Relaxed surfaces of Zr8Ru2N5 (P4/mmm)

Miller indices refer to the conventional cell with roughly a = 3.3 Å, c = 20.1 Å. A slab's termination, or an adsorbate's site, needn't be the most stable one. Unless it was free, the lattice is the bulk crystal's, which may come from another functional.

A (001) slab with N5Zr5 beyond the crystal's formula (N10Ru2Zr13), relaxed in r2SCAN:
25
Lattice="3.2582 0 0 0 3.2582 0 0 0 44.2679" pbc="T T F"
N 0 0 7.458
Zr 1.629 1.629 7.636
Zr 0 0 9.817
N 1.629 1.629 9.779
Zr 1.629 1.629 12.046
N 0 0 12.133
Zr 0 0 14.431
N 1.629 1.629 14.358
N 0 0 16.629
Zr 1.629 1.629 16.673
Zr 0 0 18.896
Ru 1.629 1.629 20.507
Zr 0 0 22.134
Ru 1.629 1.629 23.761
Zr 0 0 25.372
N 0 0 27.639
Zr 1.629 1.629 27.595
Zr 0 0 29.837
N 1.629 1.629 29.91
N 0 0 32.135
Zr 1.629 1.629 32.222
Zr 0 0 34.451
N 1.629 1.629 34.489
Zr 1.629 1.629 36.632
N 0 0 36.81

A (001) slab with N4Ru2Zr7 beyond the crystal's formula (N9Ru4Zr15), relaxed in r2SCAN:
28
Lattice="3.2582 0 0 0 3.2582 0 0 0 50.7101" pbc="T T F"
N 1.629 1.629 7.538
Zr 0 0 7.663
N 0 0 9.734
Zr 1.629 1.629 9.887
Zr 0 0 12.063
Ru 1.629 1.629 13.689
Zr 0 0 15.311
Ru 1.629 1.629 16.938
Zr 0 0 18.554
N 0 0 20.78
Zr 1.629 1.629 20.835
Zr 0 0 23.013
N 1.629 1.629 23.105
N 0 0 25.355
Zr 1.629 1.629 25.355
N 1.629 1.629 27.605
Zr 0 0 27.697
N 0 0 29.93
Zr 1.629 1.629 29.875
Zr 0 0 32.156
Ru 1.629 1.629 33.772
Zr 0 0 35.399
Ru 1.629 1.629 37.021
Zr 0 0 38.647
Zr 1.629 1.629 40.823
N 0 0 40.976
Zr 0 0 43.048
N 1.629 1.629 43.172

A (001) slab with N3Zr3 beyond the crystal's formula (N8Ru2Zr11), relaxed in r2SCAN:
21
Lattice="3.2582 0 0 0 3.2582 0 0 0 39.7918" pbc="T T F"
N 1.629 1.629 7.487
Zr 0 0 7.663
Zr 1.629 1.629 9.821
N 0 0 9.859
Zr 0 0 12.167
N 1.629 1.629 12.154
N 0 0 14.358
Zr 1.629 1.629 14.474
Zr 0 0 16.662
Ru 1.629 1.629 18.266
Zr 0 0 19.896
Ru 1.629 1.629 21.526
Zr 0 0 23.13
Zr 1.629 1.629 25.318
N 0 0 25.434
Zr 0 0 27.625
N 1.629 1.629 27.638
N 0 0 29.933
Zr 1.629 1.629 29.97
Zr 0 0 32.128
N 1.629 1.629 32.304
